Al2Cr2C3 (C2/m)

Al2Cr2C3 was built from Ti2Cr2C3 (C2/m; itself a constructed crystal) by replacing Ti by Al.

Method
The geometry is from r2SCAN (VASP, 520 eV cutoff) under symmetry constraints. Single-point runs followed with RPA@r2SCAN (VASP). Values from PBEsol (VASP) and the machine-learned potential SevenNet-l3i5 follow a separate relaxation.

Computing times, on virtual CPUs of a shared Intel Xeon server
Method | k-points | One run
r2SCAN (VASP) | 13×13×8 | not given
r2SCAN (GPAW) | 13×13×8 | 7.2 min on 8 CPUs
PBEsol (VASP) | 13×13×8 | not given
OFR2 (VASP) | 13×13×8 | not given
RPA@r2SCAN (VASP) | n/a | not given
SevenNet-l3i5 | n/a | under 1 s on 1 CPU
One run is the wall time to compute the 7-atom cell from scratch, at fixed geometry with those k-points, plus any analysis of its bands, orbitals and charges, which differs between methods. The RPA's time for a cell covers about twenty starts of its program, on the primitive cell and several k-meshes, which count as one run.

The properties listed below are for a state with no moment on Cr. The formation energy's elemental references include diamond-cubic C. The RPA's numerical error is about 5 meV per atom in a crystal with a clear gap and 15 in one without, or at times three times that, so it doesn't resolve smaller differences. Its formation energies count from magnetic elements whose own energies can be 0.1 to 0.2 eV per atom off. The density of states is a broadened average over interpolated bands, and can be 20% or more from the value at the Fermi level itself.

Structure
The crystal is monoclinic (C2/m). Its primitive cell in extended XYZ format, in Å:
7
Lattice="4.9539 -1.4852 -0.177 4.9539 1.4852 -0.177 -1.6366 0 5.002" pbc="T T T"
C 0 0 0
C 0.959 0 3.531
C 7.312 0 1.117
Al 3.617 0 0.533
Al 4.655 0 4.115
Cr 1.129 0 1.538
Cr 7.142 0 3.11

Stability
At 0 K, SevenNet-l3i5 finds no imaginary vibration in a supercell of 56 atoms. In r2SCAN it is unstable against its elements.

Properties
Method | Formation energy (eV/atom) | Volume per atom (Å³) | Bulk modulus (GPa) | Density of states at E_F (states/eV per atom)
r2SCAN | 0.152 | 10.39 | n/a | 0.49
PBEsol | 0.100 | 10.25 | n/a | 0.49
RPA@r2SCAN | 0.113 | n/a | n/a | n/a
SevenNet-l3i5 | 0.059 | 10.24 | 143 | n/a

It has no band gap in r2SCAN, and the states at the Fermi level are mainly Cr d.